Relaxed structures from a DFT study of interstitial H in amorphous In-Ga-Zn oxide (In:Ga:Zn = 1:2:1)

They can include metastable forms and reference structures, such as a clean host or a free molecule. Learned potentials proposed many of the starting structures, and made any amorphous part.

A periodic cell (Ga36HIn18O99Zn18, charge -1), relaxed in r2SCAN:
172
Lattice="12.8631 0 0 0 12.8631 0 0 0 12.8631" pbc="T T T"
O 5.169 12.347 0.134
In 3.95 1.191 0.201
Zn 0.346 1.977 0.374
O 9.845 5.046 0.404
Ga 1.929 6.042 0.368
In 3.077 9.748 0.404
O 12.441 9.858 0.439
H 2.012 12.579 0.409
O 6.731 5.06 0.546
O 3.569 5.18 0.504
O 7.119 9.858 0.451
O 11.992 7.167 0.61
O 2.01 7.875 0.59
O 12.072 3.636 0.748
O 8.315 7.368 0.742
O 2.196 2.312 0.83
Ga 10.101 3.126 0.883
O 4.774 2.848 1.218
Ga 6.571 3.291 1.29
In 6.211 8.253 1.301
Ga 0.382 8.475 1.287
O 12.713 0.135 1.388
O 8.333 2.851 1.602
Ga 3.068 3.724 1.65
In 10.223 6.901 1.753
Ga 5.04 11.641 1.83
O 9.788 12.007 1.784
O 1.476 5.008 1.875
O 4.686 9.781 1.935
O 1.93 10.477 2.027
Ga 1.766 12.343 2.027
O 3.669 0.041 2.162
O 10.667 2.082 2.344
Ga 11.173 0.281 2.365
Ga 12.675 4.38 2.367
O 10.324 8.678 2.892
O 6.321 12.207 2.937
O 11.476 5.609 3.109
O 6.039 7.248 3.054
O 0.395 8.353 3.081
O 6.438 3.837 3.233
In 8.269 11.589 3.234
Zn 8.73 2.209 3.345
O 8.888 6.307 3.28
Zn 7.035 5.64 3.436
O 3.217 3.312 3.499
O 1.463 0.312 3.628
Zn 3.065 1.319 3.558
Zn 2.068 9.365 3.644
O 0.087 3.287 3.813
Zn 8.7 8.263 3.846
O 7.318 9.662 3.805
Ga 11.775 9.212 3.851
O 3.365 8.022 4.136
In 5.224 8.967 4.114
O 11.329 0.527 4.196
O 8.343 0.613 4.229
O 12.016 10.944 4.274
Ga 9.875 5.211 4.441
Ga 11.477 2.366 4.466
O 9.843 3.33 4.613
Zn 5.387 12.346 4.643
In 5.06 3.363 4.655
Zn 1.759 3.931 4.696
Zn 12.658 6.476 4.658
O 4.467 1.21 4.94
O 4.311 10.742 4.882
O 9.371 10.935 4.968
Zn 0.718 12.095 4.961
O 1.521 5.794 5.121
O 1.651 10.304 5.288
O 8.118 5.163 5.392
Ga 3.091 6.72 5.358
O 12.146 8.214 5.393
Ga 10.825 11.988 5.372
O 4.381 5.363 5.475
O 11.056 5.702 5.776
O 8.948 8.172 5.854
In 7.775 9.987 5.949
O 6.196 8.32 6.031
O 6.749 11.922 6.008
Ga 8.043 0.52 6.069
O 2.135 2.68 6.212
O 7.293 2.264 6.292
O 11.903 2.317 6.292
Zn 8.659 3.583 6.436
Ga 3.095 10.906 6.359
Ga 3.447 1.373 6.536
Zn 0.291 9.659 6.486
O 2.354 12.674 6.545
O 9.826 0.27 6.645
In 7.564 6.718 6.596
O 12.333 12.262 6.622
Zn 10.684 7.894 6.651
O 4.772 3.066 6.763
O 3.37 7.634 7.043
Ga 0.629 2.732 7.219
Ga 4.649 4.873 7.25
Ga 11.442 0.919 7.459
Ga 11.194 4.986 7.484
O 4.492 10.696 7.643
O 6.306 5.447 7.719
In 5.114 8.746 7.74
O 11.682 9.365 7.667
Ga 6.112 1.973 7.75
O 0.011 4.327 7.832
O 1.658 10.427 7.84
O 4.62 0.714 7.892
Ga 6.072 11.781 7.948
O 7.28 0.409 8.02
O 9.747 3.964 7.983
O 7.197 10.148 7.989
Ga 1.063 12.331 8.045
O 0.439 1.27 8.315
O 11.002 6.683 8.277
O 8.298 6.983 8.513
O 3.572 5.291 8.667
Ga 2.774 6.966 8.675
O 1.036 6.616 8.948
Zn 12.477 7.828 8.895
Zn 8.922 0.348 9.024
O 10.662 1.335 9.124
Ga 11.321 10.443 9.143
O 9.657 11.432 9.113
O 5.738 2.903 9.273
Ga 8.469 10.043 9.34
O 12.581 11.794 9.363
O 5.563 7.72 9.466
O 2.382 12.458 9.51
Ga 4.136 0.154 9.692
O 2.12 3.184 9.734
In 6.817 6.03 9.679
Ga 9.707 7.158 9.654
O 9.957 9.009 9.705
In 0.762 4.708 9.788
O 5.631 11.983 9.839
Zn 3.962 3.632 9.903
O 3.041 8.363 9.912
In 1.777 10.165 9.901
In 9.897 3.195 10.014
O 8.198 1.854 10.193
O 12.631 9.274 10.198
Zn 1.739 1.41 10.362
Zn 11.703 0.406 10.451
O 11.678 4.135 10.484
Ga 6.785 3.177 10.744
O 7.395 9.727 10.744
O 8.146 4.519 10.785
O 5.403 4.752 10.916
Ga 4.651 8.35 10.908
O 3.793 1.435 10.985
O 10.896 6.881 11.043
O 8.138 7.078 11.129
O 0.342 0.945 11.583
In 6.302 11.2 11.734
O 0.969 5.524 11.777
In 11.451 8.734 11.84
O 4.53 9.913 11.768
O 1.847 10.672 11.846
O 11.112 11.961 11.804
Ga 8.311 1.319 12.025
O 9.938 2.196 12.16
In 11.764 5.336 12.188
Ga 8.178 8.74 12.177
O 8.194 12.37 12.179
O 6.755 2.294 12.379
O 5.199 7.351 12.426
Ga 8.269 5.73 12.473
O 9.733 9.643 12.535
In 0.205 11.755 12.513
Ga 5.148 5.511 12.562
Ga 9.692 11.463 12.831

A periodic cell (Ga36HIn18O99Zn18, charge -1), relaxed in HSE06:
172
Lattice="12.8631 0 0 0 12.8631 0 0 0 12.8631" pbc="T T T"
O 5.194 12.353 0.132
In 3.966 1.185 0.198
Zn 0.346 1.969 0.377
O 9.837 5.05 0.399
Ga 1.92 6.033 0.367
In 3.051 9.747 0.396
O 7.103 9.843 0.435
O 12.45 9.844 0.427
H 1.998 12.572 0.402
O 6.72 5.071 0.535
O 3.559 5.169 0.488
O 11.965 7.167 0.618
O 1.998 7.866 0.591
O 8.322 7.365 0.738
O 2.206 2.297 0.817
O 12.057 3.637 0.751
Ga 10.082 3.128 0.876
O 4.776 2.843 1.205
Ga 6.566 3.305 1.284
In 6.169 8.265 1.271
Ga 0.368 8.457 1.284
O 12.706 0.123 1.396
O 8.321 2.883 1.62
Ga 3.064 3.712 1.632
In 10.208 6.894 1.765
Ga 5.048 11.637 1.818
O 9.774 12.002 1.79
O 1.469 4.992 1.864
O 4.676 9.787 1.918
O 1.941 10.478 2.022
Ga 1.771 12.336 2.025
O 3.674 0.035 2.138
O 10.646 2.068 2.322
Ga 11.161 0.279 2.358
Ga 12.662 4.381 2.362
O 10.334 8.663 2.902
O 6.323 12.186 2.935
O 6.037 7.282 3.025
O 11.47 5.607 3.11
O 0.4 8.371 3.074
O 6.394 3.876 3.225
Zn 8.753 2.201 3.341
O 8.884 6.308 3.297
In 8.268 11.602 3.251
Zn 7.026 5.664 3.384
Zn 3.079 1.305 3.543
O 3.208 3.304 3.482
O 1.478 0.296 3.624
Zn 2.079 9.364 3.642
O 0.076 3.286 3.805
O 7.324 9.672 3.828
Zn 8.712 8.275 3.861
Ga 11.782 9.209 3.853
In 5.239 8.975 4.115
O 11.315 0.53 4.188
O 8.323 0.619 4.233
O 3.386 8.031 4.153
O 12.01 10.935 4.294
Ga 11.481 2.363 4.476
Ga 9.872 5.21 4.457
O 9.857 3.33 4.608
In 5.029 3.381 4.638
Zn 5.403 12.348 4.645
Zn 1.753 3.922 4.685
Zn 12.651 6.464 4.674
O 4.467 1.218 4.935
O 4.325 10.742 4.878
O 9.363 10.956 4.977
Zn 0.719 12.086 4.958
O 1.526 5.791 5.104
O 1.666 10.306 5.291
O 8.15 5.171 5.428
Ga 3.088 6.717 5.351
O 12.152 8.211 5.39
Ga 10.827 11.995 5.374
O 4.366 5.359 5.467
O 11.067 5.688 5.784
O 8.953 8.185 5.871
O 6.204 8.318 6.036
In 7.78 9.993 5.953
O 6.759 11.925 6.016
Ga 8.049 0.515 6.075
O 2.144 2.686 6.223
O 7.33 2.248 6.343
O 11.916 2.306 6.292
Ga 3.109 10.914 6.351
Ga 3.453 1.374 6.53
Zn 8.674 3.584 6.452
Zn 0.307 9.655 6.487
O 2.368 12.673 6.548
In 7.581 6.728 6.605
O 12.332 12.264 6.619
O 9.829 0.272 6.654
O 4.805 3.077 6.74
Zn 10.697 7.903 6.66
O 3.358 7.615 7.047
Ga 0.634 2.727 7.22
Ga 4.659 4.874 7.236
Ga 11.455 0.914 7.463
Ga 11.204 4.986 7.495
O 4.513 10.675 7.62
O 6.283 5.507 7.719
In 5.094 8.72 7.719
O 11.709 9.349 7.676
Ga 6.116 1.963 7.762
O 1.671 10.432 7.846
O 4.607 0.74 7.9
O 0.011 4.309 7.853
O 7.265 0.389 8.045
O 9.772 3.955 7.997
O 7.23 10.154 7.984
Ga 6.09 11.752 7.959
Ga 1.08 12.331 8.048
O 0.448 1.263 8.306
O 11.001 6.679 8.282
O 8.306 6.951 8.52
O 3.575 5.285 8.647
Ga 2.762 6.948 8.677
Zn 12.472 7.804 8.931
Zn 8.937 0.352 9
O 1.034 6.589 8.97
O 10.676 1.331 9.127
Ga 11.33 10.433 9.133
O 9.68 11.432 9.124
O 5.743 2.918 9.27
Ga 8.483 10.057 9.345
O 12.592 11.778 9.354
O 5.558 7.752 9.464
O 2.383 12.456 9.508
Ga 4.134 0.143 9.683
In 6.807 6.056 9.679
Ga 9.706 7.16 9.656
O 9.956 9.005 9.687
O 2.122 3.198 9.794
In 0.747 4.691 9.811
O 5.61 11.955 9.834
Zn 3.966 3.657 9.889
O 3.022 8.355 9.908
In 1.752 10.162 9.899
In 9.904 3.19 10.013
O 8.206 1.871 10.18
O 12.619 9.27 10.21
Zn 11.717 0.384 10.448
Zn 1.763 1.404 10.393
O 11.662 4.149 10.497
Ga 6.798 3.199 10.732
O 7.414 9.75 10.748
O 8.144 4.54 10.777
O 5.409 4.779 10.903
Ga 4.626 8.356 10.9
O 3.798 1.4 10.994
O 10.892 6.894 11.046
O 8.124 7.09 11.13
O 0.346 0.934 11.588
In 6.293 11.193 11.727
O 0.941 5.528 11.789
In 11.439 8.739 11.847
O 4.516 9.906 11.782
O 1.831 10.668 11.837
O 11.117 11.969 11.827
Ga 8.302 1.323 12.003
O 9.916 2.207 12.157
In 11.745 5.344 12.194
Ga 8.179 8.743 12.178
O 8.191 12.38 12.175
O 6.767 2.319 12.366
O 5.17 7.351 12.418
Ga 8.264 5.739 12.466
O 9.729 9.655 12.524
In 0.2 11.75 12.527
Ga 5.138 5.515 12.552
Ga 9.684 11.473 12.83

A periodic cell (Ga36In18O99Zn18), relaxed in r2SCAN:
171
Lattice="12.8631 0 0 0 12.8631 0 0 0 12.8631" pbc="T T T"
In 4.019 1.256 0.121
O 5.201 12.405 0.143
Zn 0.413 2.167 0.224
O 9.846 5.037 0.397
Ga 1.94 6.037 0.361
In 3.061 9.728 0.44
O 12.45 9.826 0.414
O 6.74 5.062 0.548
O 3.585 5.178 0.503
O 7.12 9.875 0.457
O 11.977 7.157 0.611
O 1.992 7.873 0.59
O 12.083 3.655 0.743
O 8.317 7.375 0.74
O 2.235 2.326 0.758
Ga 10.11 3.101 0.852
O 4.788 2.819 1.275
Ga 6.588 3.3 1.306
In 6.22 8.275 1.318
Ga 0.362 8.454 1.31
O 0.024 12.798 1.466
O 8.353 2.835 1.596
Ga 3.079 3.73 1.647
In 10.218 6.889 1.765
Ga 4.948 11.665 1.805
O 9.806 11.976 1.812
O 1.485 4.994 1.863
O 4.651 9.8 1.93
O 3.377 12.811 1.937
O 1.856 10.392 2.076
O 10.716 1.986 2.236
Ga 1.597 12.176 2.337
Ga 11.242 0.211 2.36
Ga 12.683 4.385 2.379
O 10.332 8.673 2.898
O 6.215 12.231 2.932
O 11.475 5.598 3.109
O 6.038 7.264 3.06
O 0.362 8.306 3.106
O 6.426 3.861 3.223
In 8.208 11.597 3.217
Zn 8.81 2.151 3.309
O 8.886 6.307 3.288
Zn 7.035 5.652 3.422
Zn 3.072 1.306 3.452
O 3.197 3.291 3.487
Zn 2.02 9.277 3.722
O 1.494 0.307 3.834
O 0.105 3.266 3.803
Zn 8.7 8.277 3.838
O 7.303 9.677 3.789
Ga 11.761 9.219 3.882
In 5.213 8.966 4.132
O 11.343 0.527 4.187
O 8.307 0.597 4.206
O 3.37 7.991 4.151
O 12.046 10.963 4.255
Ga 9.883 5.192 4.435
Ga 11.521 2.351 4.499
O 9.883 3.302 4.569
In 5.051 3.354 4.637
Zn 1.76 3.916 4.72
Zn 12.658 6.484 4.674
Zn 5.364 12.32 4.678
O 4.426 1.186 4.889
O 4.281 10.726 4.906
O 9.373 10.928 4.936
O 1.519 5.784 5.129
Zn 0.723 12.08 5.148
O 8.146 5.14 5.396
Ga 3.09 6.701 5.389
O 12.145 8.226 5.426
O 1.647 10.258 5.354
Ga 10.817 11.984 5.356
O 4.375 5.348 5.479
O 11.066 5.689 5.769
O 8.958 8.171 5.844
In 7.794 9.984 5.947
O 6.214 8.319 6.023
O 6.751 11.907 6.004
Ga 8.035 0.514 6.057
O 2.127 2.663 6.232
O 7.293 2.255 6.279
O 11.928 2.285 6.316
Zn 8.661 3.564 6.437
Ga 3.095 10.874 6.415
Ga 3.43 1.346 6.505
O 9.818 0.274 6.617
In 7.582 6.706 6.583
Zn 0.317 9.599 6.57
O 2.341 12.64 6.606
O 4.773 3.05 6.737
Zn 10.68 7.899 6.672
O 12.285 12.22 6.691
O 3.376 7.645 7.064
Ga 0.641 2.714 7.267
Ga 4.654 4.854 7.253
Ga 11.418 0.904 7.474
Ga 11.198 4.989 7.48
Ga 6.107 1.969 7.736
O 6.305 5.46 7.712
In 5.148 8.73 7.739
O 11.687 9.353 7.724
O 4.507 10.678 7.669
O 0.007 4.319 7.837
O 4.616 0.704 7.867
O 1.653 10.415 7.926
O 7.278 0.405 8.011
O 9.75 3.964 7.977
O 7.217 10.145 7.991
Ga 6.087 11.768 7.954
Ga 1.06 12.305 8.119
O 11.001 6.684 8.278
O 0.439 1.247 8.361
O 8.283 7.026 8.507
O 3.57 5.293 8.664
Ga 2.784 6.981 8.702
O 1.04 6.623 8.945
Zn 12.478 7.83 8.95
Zn 8.901 0.346 9.043
O 10.645 1.334 9.13
O 9.663 11.438 9.141
O 5.731 2.923 9.246
Ga 11.33 10.451 9.178
Ga 8.476 10.042 9.357
O 5.53 7.713 9.482
O 12.584 11.8 9.467
Ga 9.7 7.161 9.647
O 2.396 12.447 9.552
Ga 4.15 0.163 9.667
O 2.1 3.185 9.722
In 6.814 6.041 9.673
O 9.968 9.013 9.745
In 0.757 4.722 9.783
O 5.641 11.994 9.843
Zn 3.949 3.635 9.89
In 9.881 3.208 10.007
O 3.008 8.363 9.987
In 1.807 10.195 10.014
O 8.17 1.858 10.185
Zn 1.726 1.406 10.329
O 12.667 9.288 10.262
Zn 11.682 0.458 10.486
O 11.69 4.101 10.501
Ga 6.769 3.191 10.729
O 7.379 9.726 10.748
O 8.139 4.527 10.771
O 3.811 1.475 10.931
O 5.4 4.761 10.914
Ga 4.647 8.363 10.931
O 10.916 6.865 11.013
O 8.152 7.081 11.125
O 0.373 0.932 11.629
In 6.29 11.208 11.741
O 0.972 5.507 11.782
In 11.424 8.702 11.849
O 4.5 9.935 11.782
O 11.055 12.081 11.884
Ga 8.289 1.332 12.017
O 1.926 10.895 11.964
O 9.924 2.209 12.115
In 11.76 5.337 12.182
Ga 8.174 8.745 12.178
O 8.161 12.387 12.202
O 6.731 2.313 12.376
O 5.207 7.37 12.445
Ga 8.274 5.73 12.469
O 9.727 9.663 12.524
In 0.123 11.722 12.486
Ga 5.163 5.528 12.56
Ga 9.643 11.471 12.859

A periodic cell (Ga36HIn18O99Zn18, charge +1), relaxed in r2SCAN:
172
Lattice="12.8631 0 0 0 12.8631 0 0 0 12.8631" pbc="T T T"
O 5.207 12.361 0.119
In 4.017 1.218 0.222
Ga 1.955 6.005 0.291
O 9.804 4.992 0.413
O 3.574 5.076 0.382
In 3.123 9.666 0.393
O 7.145 9.84 0.402
O 12.459 9.816 0.351
O 2.017 7.838 0.526
O 6.767 5.009 0.565
O 11.988 7.164 0.567
Zn 0.232 1.846 0.672
O 8.331 7.367 0.688
O 2.187 2.236 0.901
O 12.031 3.811 0.855
Ga 10.222 3.025 1.056
O 4.833 2.808 1.332
Ga 6.666 3.229 1.264
In 6.285 8.233 1.298
Ga 0.406 8.457 1.252
O 0.201 12.563 1.433
O 11.303 1.571 1.583
O 8.445 2.64 1.588
Ga 3.053 3.719 1.637
In 10.234 6.91 1.734
Ga 5.003 11.608 1.783
O 9.793 11.885 1.791
O 1.551 5.042 1.857
O 4.724 9.749 1.902
O 3.453 12.754 1.983
O 1.969 10.278 2.057
Ga 12.728 4.535 2.41
Ga 1.716 12.05 2.354
Ga 11.402 12.731 2.404
O 10.297 8.746 2.777
O 6.22 12.252 2.918
O 6.06 7.214 3.04
O 11.569 5.79 3.121
O 0.342 8.359 3.056
In 8.206 11.694 3.185
O 6.644 3.715 3.295
O 8.909 6.359 3.275
Zn 3.027 1.349 3.416
Zn 7.087 5.63 3.414
Zn 8.364 2.437 3.548
O 3.227 3.339 3.496
Zn 2.022 9.24 3.736
Ga 11.727 9.374 3.711
O 1.49 0.296 3.776
O 0.141 3.316 3.763
Zn 8.723 8.345 3.793
O 7.284 9.709 3.782
O 11.948 11.195 3.816
O 10.032 3.43 3.933
O 11.131 0.668 4.077
O 3.394 7.987 4.149
In 5.228 8.963 4.088
O 8.194 0.703 4.237
Ga 11.526 2.42 4.414
Ga 9.939 5.235 4.386
In 5.07 3.313 4.614
Zn 12.701 6.68 4.598
Zn 1.762 3.978 4.71
Zn 5.34 12.328 4.654
O 4.394 1.193 4.869
O 4.262 10.722 4.886
O 9.367 10.978 4.864
O 1.522 5.851 5.122
Ga 10.745 12.107 5.247
Zn 0.728 12.193 5.161
O 12.064 8.43 5.301
O 1.589 10.335 5.301
O 8.206 5.163 5.369
Ga 3.136 6.693 5.384
O 4.464 5.355 5.464
O 11.099 5.729 5.73
O 8.97 8.25 5.807
In 7.781 10.049 5.907
O 6.201 8.316 6.01
O 6.713 11.95 6.009
Ga 7.989 0.585 6.081
O 11.831 2.327 6.241
O 2.073 2.676 6.195
O 7.228 2.334 6.31
Ga 3.08 10.897 6.382
Ga 3.406 1.385 6.494
In 7.607 6.79 6.51
Zn 0.276 9.717 6.539
O 12.173 12.169 6.512
O 9.757 0.296 6.615
Zn 10.703 7.946 6.617
O 2.322 12.671 6.603
O 4.715 3.024 6.731
Zn 8.141 3.917 6.86
O 3.396 7.626 7.052
Ga 0.566 2.71 7.192
Ga 4.748 4.827 7.224
Ga 11.386 0.889 7.399
Ga 11.161 5.005 7.418
O 6.522 5.208 7.634
Ga 6.045 1.932 7.747
In 5.136 8.756 7.724
O 11.738 9.318 7.721
O 4.488 10.692 7.654
O 4.576 0.694 7.873
O 12.78 4.261 7.87
O 1.686 10.465 7.917
Ga 6.067 11.781 7.947
O 7.269 0.429 8.019
O 9.677 4.054 7.989
O 7.211 10.164 7.957
O 0.335 1.196 8.22
O 11.007 6.698 8.219
Ga 1.164 12.352 8.202
O 8.278 7.02 8.453
O 3.712 5.296 8.644
Ga 2.808 6.923 8.672
O 1.069 6.541 8.909
Zn 12.519 7.776 8.917
Zn 8.921 0.326 9.02
O 10.649 1.332 9.095
O 9.682 11.421 9.133
Ga 11.339 10.416 9.155
O 5.72 2.868 9.271
Ga 8.481 10.028 9.315
O 5.55 7.639 9.409
O 12.6 11.775 9.435
In 6.86 6.003 9.633
Ga 9.715 7.144 9.592
O 2.396 12.538 9.624
Ga 4.158 0.206 9.71
O 2.122 3.172 9.718
O 9.971 8.989 9.675
In 0.71 4.66 9.797
O 5.639 12.014 9.838
In 9.884 3.21 9.918
Zn 3.962 3.662 9.883
O 3.049 8.303 9.947
In 1.842 10.11 9.988
O 8.216 1.844 10.227
O 12.688 9.251 10.226
Zn 11.834 0.491 10.371
Zn 1.827 1.502 10.611
O 11.668 4.003 10.554
Ga 6.785 3.178 10.723
O 7.363 9.676 10.683
O 8.175 4.482 10.755
O 5.465 4.746 10.896
O 10.937 6.81 10.95
Ga 4.699 8.287 10.89
O 3.848 1.493 11.027
O 8.178 7.039 11.08
O 0.371 0.954 11.696
O 0.935 5.498 11.748
O 4.529 9.87 11.72
In 6.288 11.158 11.705
In 11.457 8.634 11.812
O 1.957 10.824 11.916
O 11.044 12.266 11.935
Ga 8.226 1.25 12.026
Ga 8.196 8.728 12.115
O 9.961 2.055 12.207
In 11.726 5.297 12.199
O 8.154 12.324 12.18
H 10.579 1.296 12.339
O 6.746 2.297 12.378
O 5.241 7.319 12.426
O 9.759 9.664 12.385
In 0.145 11.693 12.39
Ga 8.294 5.707 12.454
Ga 5.193 5.481 12.557
Ga 9.67 11.441 12.838

A periodic cell (Ga36HIn18O99Zn18, charge +1), relaxed in HSE06:
172
Lattice="12.8631 0 0 0 12.8631 0 0 0 12.8631" pbc="T T T"
O 5.221 12.357 0.119
In 4.038 1.211 0.225
Ga 1.942 5.994 0.289
O 12.465 9.802 0.341
O 9.796 5.008 0.397
O 3.564 5.071 0.374
In 3.105 9.656 0.387
O 7.12 9.822 0.387
O 6.757 5.011 0.548
O 2.004 7.827 0.528
O 11.957 7.167 0.57
Zn 0.236 1.825 0.665
O 8.32 7.368 0.687
O 2.2 2.22 0.895
O 12.001 3.817 0.855
Ga 10.218 3.012 1.044
Ga 0.388 8.437 1.245
O 4.845 2.807 1.313
Ga 6.674 3.24 1.255
In 6.258 8.227 1.277
O 0.2 12.551 1.436
O 11.308 1.569 1.584
O 8.45 2.69 1.615
Ga 3.048 3.709 1.62
In 10.214 6.906 1.739
O 1.536 5.022 1.842
Ga 5.01 11.597 1.775
O 9.778 11.893 1.793
O 4.716 9.746 1.888
O 1.986 10.29 2.048
O 3.463 12.75 1.971
Ga 1.725 12.054 2.344
Ga 12.711 4.53 2.403
Ga 11.396 12.73 2.405
O 10.304 8.734 2.784
O 6.227 12.234 2.911
O 6.06 7.236 3.027
O 0.347 8.378 3.046
O 11.562 5.788 3.117
In 8.208 11.715 3.201
O 6.619 3.732 3.307
O 8.91 6.363 3.285
Zn 3.04 1.338 3.405
Zn 7.083 5.647 3.419
O 3.222 3.335 3.478
Zn 8.356 2.458 3.565
Zn 2.034 9.247 3.726
Ga 11.732 9.377 3.704
O 1.502 0.286 3.77
O 0.123 3.32 3.761
Zn 8.731 8.359 3.806
O 7.285 9.719 3.808
O 11.928 11.197 3.808
O 10.022 3.436 3.989
O 11.124 0.673 4.073
In 5.241 8.968 4.088
O 8.176 0.717 4.246
O 3.409 8.001 4.169
Ga 11.518 2.422 4.423
Ga 9.937 5.245 4.399
In 5.041 3.329 4.601
Zn 12.695 6.679 4.598
Zn 1.755 3.972 4.7
Zn 5.357 12.335 4.651
O 4.395 1.203 4.865
O 4.278 10.725 4.879
O 9.353 11.004 4.872
O 1.526 5.853 5.102
Ga 10.746 12.113 5.242
Zn 0.745 12.196 5.168
O 12.073 8.44 5.293
O 1.605 10.34 5.304
O 8.207 5.2 5.386
Ga 3.134 6.691 5.377
O 4.45 5.35 5.461
O 11.106 5.735 5.733
O 8.971 8.27 5.824
In 7.78 10.061 5.91
O 6.2 8.313 6.024
O 6.721 11.959 6.017
Ga 7.996 0.587 6.089
O 11.85 2.313 6.239
O 2.085 2.686 6.208
O 7.265 2.327 6.363
Ga 3.097 10.909 6.37
Ga 3.417 1.391 6.492
In 7.617 6.814 6.528
Zn 0.293 9.715 6.541
O 12.17 12.169 6.496
O 9.76 0.298 6.627
Zn 10.716 7.958 6.617
O 2.337 12.671 6.604
O 4.744 3.029 6.712
Zn 8.14 3.942 6.863
O 3.382 7.607 7.057
Ga 0.571 2.707 7.193
Ga 4.761 4.826 7.214
Ga 11.404 0.881 7.397
Ga 11.171 5.011 7.42
O 6.518 5.233 7.638
O 4.506 10.677 7.632
In 5.107 8.738 7.711
O 11.765 9.302 7.727
Ga 6.054 1.925 7.759
O 4.57 0.715 7.88
O 12.776 4.246 7.886
O 1.702 10.471 7.929
O 7.26 0.411 8.039
O 9.694 4.056 7.981
O 7.239 10.175 7.952
Ga 6.081 11.761 7.956
O 0.349 1.186 8.205
O 10.999 6.697 8.219
Ga 1.186 12.351 8.213
O 8.28 7.007 8.463
O 3.718 5.29 8.629
Ga 2.795 6.9 8.673
O 1.065 6.517 8.934
Zn 12.506 7.749 8.95
Zn 8.946 0.328 8.98
O 10.669 1.335 9.092
Ga 11.348 10.407 9.144
O 9.703 11.419 9.134
O 5.725 2.869 9.276
Ga 8.492 10.042 9.318
O 5.548 7.66 9.405
O 12.607 11.763 9.421
In 6.853 6.021 9.634
Ga 9.713 7.152 9.594
O 2.402 12.553 9.628
Ga 4.162 0.204 9.708
O 9.971 8.992 9.664
O 2.119 3.187 9.773
In 0.692 4.644 9.818
O 5.621 11.991 9.835
In 9.888 3.215 9.892
Zn 3.965 3.673 9.876
O 3.037 8.289 9.94
In 1.815 10.082 9.985
O 8.236 1.863 10.209
O 12.675 9.245 10.234
Zn 11.831 0.462 10.376
Zn 1.844 1.491 10.628
O 11.644 4.016 10.561
Ga 6.798 3.196 10.716
O 8.173 4.499 10.735
O 7.379 9.696 10.684
O 5.471 4.761 10.887
O 10.944 6.827 10.943
Ga 4.679 8.282 10.885
O 3.86 1.469 11.042
O 8.171 7.049 11.082
O 0.374 0.931 11.699
O 4.516 9.855 11.728
In 6.274 11.145 11.7
O 0.906 5.497 11.76
In 11.442 8.641 11.818
O 1.936 10.795 11.899
O 11.051 12.249 11.949
Ga 8.223 1.238 11.986
Ga 8.19 8.731 12.115
O 9.949 2.022 12.225
In 11.703 5.306 12.2
O 8.15 12.319 12.166
H 10.564 1.269 12.364
O 6.777 2.312 12.367
Ga 8.286 5.718 12.448
O 5.219 7.311 12.419
O 9.751 9.665 12.391
In 0.146 11.681 12.402
Ga 5.181 5.476 12.549
Ga 9.661 11.443 12.839
